Relaxed structures: Pm-3m NdB6(111) on P-6m2 WC(10-10)

4 cells of NdB6(111) on 14 of WC(10-10), with [10-1] along [1-210]; the film is strained by −0.4% and −1.8% in the plane and +0.8% along its normal. The learned potential PET-MAD placed the film on the substrate, for up to three pairs of terminations. DFT then relaxed up to 6 Å on each side of the interface, with the rest of the substrate held and the rest of the film rigid, and the same atoms of each slab alone.

The interface (120 B, 70 C, 20 Nd and 70 W atoms), relaxed in r2SCAN+rVV10:
280
Lattice="0 5.8098 0 -19.8301 0 0 0 0 36" pbc="T T F"
W -17 0 6.514
W -14.167 0 6.514
W -11.334 0 6.514
W -8.501 0 6.514
W -5.668 0 6.514
W -2.835 0 6.514
W -0.002 0 6.514
W -17 2.905 6.514
W -14.167 2.905 6.514
W -11.334 2.905 6.514
W -8.501 2.905 6.514
W -5.668 2.905 6.514
W -2.835 2.905 6.514
W -0.002 2.905 6.514
C -18.417 1.452 7.241
C -15.584 1.452 7.241
C -12.751 1.452 7.241
C -9.919 1.452 7.241
C -7.086 1.452 7.241
C -4.253 1.452 7.241
C -1.42 1.452 7.241
C -18.417 4.357 7.241
C -15.584 4.357 7.241
C -12.751 4.357 7.241
C -9.919 4.357 7.241
C -7.086 4.357 7.241
C -4.253 4.357 7.241
C -1.42 4.357 7.241
W -16.999 1.453 8.945
W -14.166 1.453 8.945
W -11.333 1.453 8.945
W -8.5 1.453 8.945
W -5.667 1.453 8.945
W -2.834 1.453 8.945
W -0.001 1.453 8.945
W -16.999 4.357 8.945
W -14.166 4.357 8.945
W -11.333 4.357 8.945
W -8.5 4.357 8.945
W -5.667 4.357 8.945
W -2.834 4.357 8.945
W -0.001 4.357 8.945
C -18.419 0 9.801
C -15.586 0 9.801
C -12.753 0 9.801
C -9.92 0 9.801
C -7.087 0 9.801
C -4.254 0 9.801
C -1.421 0 9.801
C -18.419 2.905 9.801
C -15.586 2.905 9.801
C -12.753 2.905 9.801
C -9.92 2.905 9.801
C -7.087 2.905 9.801
C -4.254 2.905 9.801
C -1.421 2.905 9.801
W -16.997 0 11.476
W -14.164 0 11.476
W -11.332 0 11.476
W -8.499 0 11.476
W -5.666 0 11.476
W -2.833 0 11.476
W 0 0 11.476
W -16.997 2.905 11.476
W -14.164 2.905 11.476
W -11.332 2.905 11.476
W -8.499 2.905 11.476
W -5.666 2.905 11.476
W -2.833 2.905 11.476
W 0 2.905 11.476
C -18.414 1.453 12.314
C -15.581 1.453 12.314
C -12.748 1.453 12.314
C -9.915 1.453 12.314
C -7.082 1.453 12.314
C -4.249 1.453 12.314
C -1.416 1.453 12.314
C -18.414 4.357 12.314
C -15.581 4.357 12.314
C -12.748 4.357 12.314
C -9.915 4.357 12.314
C -7.082 4.357 12.314
C -4.249 4.357 12.314
C -1.416 4.357 12.314
W -14.163 1.442 13.99
W -11.335 1.444 13.995
W -17.003 1.45 13.996
W -8.496 1.451 13.971
W -5.661 1.454 13.997
W -2.835 1.464 14.005
W 0 1.458 13.979
W 0.001 4.349 13.978
W -17.003 4.353 13.996
W -14.163 4.361 13.99
W -11.335 4.362 13.995
W -8.496 4.361 13.97
W -5.66 4.364 13.995
W -2.835 4.361 14.002
C -7.066 0 14.82
C -1.417 0.001 14.793
C -15.604 2.9 14.798
C -12.759 2.901 14.823
C -9.925 2.904 14.789
C -7.067 2.909 14.778
C -1.394 2.907 14.826
C -18.411 5.806 14.823
C -15.577 5.804 14.826
C -9.925 5.808 14.836
C -4.257 0.013 14.863
C -18.406 2.901 14.867
C -4.239 2.916 14.873
C -12.739 5.806 14.872
W -14.211 2.895 16.444
W -8.481 2.906 16.413
W -0.023 5.802 16.423
W -8.478 0.006 16.49
W -5.689 0.008 16.516
W -2.837 0.01 16.51
W -17.001 2.895 16.547
W -11.312 2.899 16.461
W -5.676 2.921 16.539
W -0.016 2.901 16.514
W -17.022 5.798 16.489
W -14.16 5.8 16.5
W -2.81 2.93 16.552
W -11.298 5.804 16.582
C -7.128 1.486 17.145
C -7.136 4.343 17.133
C -15.587 1.428 17.204
C -15.587 4.357 17.207
C -1.333 1.396 17.3
C -9.909 1.476 17.265
C -9.899 4.325 17.267
C -1.356 4.406 17.325
C -12.759 1.558 17.374
C -12.759 4.229 17.376
C -4.257 4.352 17.415
C -18.471 1.373 17.49
C -4.136 1.57 17.535
C -18.471 4.405 17.492
B -0.136 1.327 18.385
B -12.89 2.888 18.358
B -0.157 4.427 18.402
B -18.329 5.777 18.495
B -15.435 2.021 18.616
B -15.434 3.744 18.613
B -10.055 0.909 18.766
B -5.117 1.999 18.776
B -3.525 2.683 18.772
B -5.004 3.782 18.769
B -10.066 4.857 18.78
B -8.609 5.773 19.035
Nd -7.853 2.883 19.411
Nd -2.908 5.654 19.482
Nd -12.76 5.78 19.577
Nd -17.921 2.878 19.669
B -17.232 5.781 19.844
B -15.695 0.867 19.856
B -5.744 0.854 19.878
B -10.7 1.987 19.915
B -0.693 1.963 19.882
B -2.253 2.765 19.864
B -12.222 2.873 19.906
B -0.72 3.714 19.875
B -10.71 3.765 19.918
B -15.696 4.888 19.853
B -5.712 4.884 19.879
B -7.254 5.763 19.934
B -16.697 0.836 21.314
B -6.7 0.831 21.347
B -1.726 1.936 21.316
B -11.719 1.99 21.336
B -10.202 2.87 21.341
B -0.253 2.853 21.343
B -11.719 3.747 21.339
B -1.776 3.72 21.288
B -16.695 4.907 21.314
B -6.688 4.882 21.343
B -15.164 5.777 21.274
B -5.194 5.772 21.312
Nd -4.513 2.834 21.688
Nd -9.524 5.766 21.708
Nd -14.549 2.867 21.816
Nd -19.437 5.769 21.858
B -12.348 0.835 22.336
B -2.39 0.812 22.328
B -17.29 1.986 22.343
B -7.367 1.981 22.334
B -8.877 2.864 22.332
B -17.288 3.75 22.344
B -7.359 3.734 22.333
B -12.351 4.897 22.335
B -2.408 4.864 22.326
B -13.869 5.772 22.321
B -3.9 5.763 22.323
B -18.803 2.871 22.366
B -13.351 0.826 23.766
B -3.41 0.824 23.759
B -18.288 1.988 23.777
B -8.37 1.985 23.764
B -16.776 2.863 23.764
B -6.867 2.859 23.762
B -18.285 3.736 23.78
B -8.368 3.735 23.763
B -13.352 4.897 23.765
B -3.416 4.882 23.758
B -1.905 5.75 23.759
B -11.833 5.768 23.755
Nd -11.172 2.862 24.225
Nd -1.256 2.862 24.225
Nd -16.129 5.766 24.225
Nd -6.214 5.766 24.225
B -18.932 0.826 24.748
B -9.017 0.826 24.748
B -13.974 1.987 24.747
B -4.059 1.987 24.747
B -13.974 3.731 24.748
B -4.059 3.731 24.748
B -18.932 4.892 24.747
B -9.017 4.892 24.747
B -15.472 2.861 24.752
B -5.557 2.861 24.752
B -10.515 5.766 24.752
B -0.6 5.766 24.752
B -10.017 0.829 26.193
B -0.102 0.829 26.193
B -14.976 1.985 26.191
B -5.061 1.985 26.191
B -13.471 2.859 26.191
B -3.556 2.859 26.191
B -14.974 3.734 26.193
B -5.059 3.734 26.193
B -10.018 4.889 26.191
B -0.103 4.889 26.191
B -18.429 5.764 26.191
B -8.514 5.764 26.191
Nd -17.775 2.854 26.65
Nd -7.86 2.854 26.65
Nd -12.818 5.759 26.65
Nd -2.903 5.759 26.65
B -15.626 0.817 27.183
B -5.711 0.817 27.183
B -10.666 1.995 27.184
B -0.751 1.995 27.184
B -12.153 2.857 27.19
B -2.238 2.857 27.19
B -10.669 3.722 27.183
B -0.753 3.722 27.183
B -15.624 4.9 27.184
B -5.709 4.9 27.184
B -17.111 5.762 27.19
B -7.196 5.762 27.19
B -16.604 0.804 28.67
B -6.689 0.804 28.67
B -11.645 2.002 28.666
B -1.73 2.002 28.666
B -10.175 2.859 28.66
B -0.26 2.859 28.66
B -11.646 3.709 28.67
B -1.731 3.709 28.67
B -16.603 4.907 28.666
B -6.688 4.907 28.666
B -15.133 5.764 28.66
B -5.218 5.764 28.66
Nd -14.467 2.853 29.013
Nd -4.551 2.853 29.013
Nd -19.424 5.758 29.013
Nd -9.509 5.758 29.013
B -12.332 0.753 29.441
B -2.417 0.753 29.441
B -17.294 2.054 29.439
B -7.379 2.054 29.439
B -18.678 2.858 29.436
B -8.763 2.858 29.436
B -17.29 3.658 29.441
B -7.375 3.658 29.441
B -12.337 4.959 29.439
B -2.422 4.959 29.439
B -13.721 5.763 29.436
B -3.806 5.763 29.436

The strained slab of Pm-3m NdB6(111) alone (120 B and 20 Nd atoms), relaxed in r2SCAN+rVV10:
140
Lattice="0 5.8098 0 -19.8301 0 0 0 0 24" pbc="T T F"
B -10.042 0.755 6.807
B -0.127 0.755 6.807
B -15 2.049 6.807
B -5.085 2.049 6.807
B -13.605 2.854 6.801
B -3.69 2.854 6.801
B -15 3.66 6.807
B -5.085 3.66 6.807
B -10.043 4.954 6.807
B -0.128 4.954 6.807
B -18.562 5.759 6.801
B -8.647 5.759 6.801
Nd -17.819 2.855 7.347
Nd -7.904 2.855 7.347
Nd -12.862 5.76 7.347
Nd -2.947 5.76 7.347
B -15.675 0.818 7.628
B -5.76 0.818 7.628
B -10.718 1.987 7.628
B -0.803 1.987 7.628
B -12.214 2.855 7.632
B -2.299 2.855 7.632
B -10.718 3.722 7.628
B -0.803 3.722 7.628
B -15.675 4.892 7.628
B -5.76 4.892 7.628
B -17.172 5.76 7.632
B -7.257 5.76 7.632
B -16.672 0.824 9.087
B -6.756 0.824 9.087
B -11.714 1.981 9.087
B -1.799 1.981 9.087
B -10.206 2.855 9.08
B -0.29 2.855 9.08
B -11.714 3.729 9.087
B -1.799 3.729 9.087
B -16.672 4.886 9.087
B -6.757 4.886 9.087
B -15.163 5.76 9.08
B -5.248 5.76 9.08
Nd -14.507 2.855 9.598
Nd -4.591 2.855 9.598
Nd -19.464 5.76 9.598
Nd -9.549 5.76 9.598
B -12.347 0.83 10.087
B -2.431 0.83 10.087
B -17.304 1.975 10.087
B -7.389 1.975 10.087
B -18.822 2.854 10.092
B -8.907 2.854 10.092
B -17.304 3.735 10.087
B -7.389 3.735 10.087
B -12.346 4.88 10.087
B -2.431 4.88 10.087
B -13.865 5.759 10.092
B -3.95 5.759 10.092
B -13.351 0.825 11.516
B -3.435 0.825 11.516
B -18.308 1.98 11.517
B -8.393 1.98 11.517
B -16.798 2.855 11.51
B -6.883 2.855 11.51
B -18.308 3.729 11.516
B -8.393 3.729 11.516
B -13.35 4.885 11.517
B -3.435 4.885 11.517
B -11.84 5.76 11.51
B -1.925 5.76 11.51
Nd -11.188 2.857 11.98
Nd -1.273 2.857 11.98
Nd -16.146 5.762 11.98
Nd -6.231 5.762 11.98
B -18.949 0.821 12.503
B -9.034 0.821 12.503
B -13.991 1.982 12.503
B -4.076 1.982 12.503
B -15.489 2.856 12.507
B -5.574 2.856 12.507
B -13.991 3.726 12.503
B -4.076 3.726 12.503
B -18.949 4.887 12.503
B -9.034 4.887 12.503
B -10.531 5.761 12.507
B -0.616 5.761 12.507
B -10.033 0.824 13.948
B -0.118 0.824 13.948
B -14.992 1.98 13.947
B -5.077 1.98 13.947
B -13.488 2.854 13.946
B -3.573 2.854 13.946
B -14.991 3.729 13.948
B -5.076 3.729 13.948
B -10.035 4.885 13.947
B -0.12 4.885 13.947
B -18.445 5.759 13.946
B -8.53 5.759 13.946
Nd -17.792 2.849 14.405
Nd -7.877 2.849 14.405
Nd -12.834 5.754 14.405
Nd -2.919 5.754 14.405
B -15.643 0.813 14.938
B -5.728 0.813 14.938
B -10.683 1.991 14.939
B -0.768 1.991 14.939
B -12.17 2.852 14.945
B -2.255 2.852 14.945
B -10.685 3.718 14.938
B -0.77 3.718 14.938
B -15.641 4.896 14.939
B -5.726 4.896 14.939
B -17.127 5.757 14.945
B -7.212 5.757 14.945
B -16.62 0.8 16.426
B -6.705 0.8 16.426
B -11.662 1.997 16.422
B -1.747 1.997 16.422
B -10.192 2.854 16.415
B -0.277 2.854 16.415
B -11.663 3.705 16.426
B -1.748 3.705 16.426
B -16.62 4.902 16.422
B -6.705 4.902 16.422
B -15.149 5.759 16.415
B -5.234 5.759 16.415
Nd -14.483 2.848 16.768
Nd -4.568 2.848 16.768
Nd -19.441 5.753 16.768
Nd -9.526 5.753 16.768
B -12.349 0.748 17.196
B -2.434 0.748 17.196
B -17.311 2.05 17.194
B -7.396 2.05 17.194
B -18.695 2.854 17.192
B -8.78 2.854 17.192
B -17.307 3.653 17.196
B -7.392 3.653 17.196
B -12.353 4.955 17.194
B -2.438 4.955 17.194
B -13.737 5.759 17.192
B -3.822 5.759 17.192
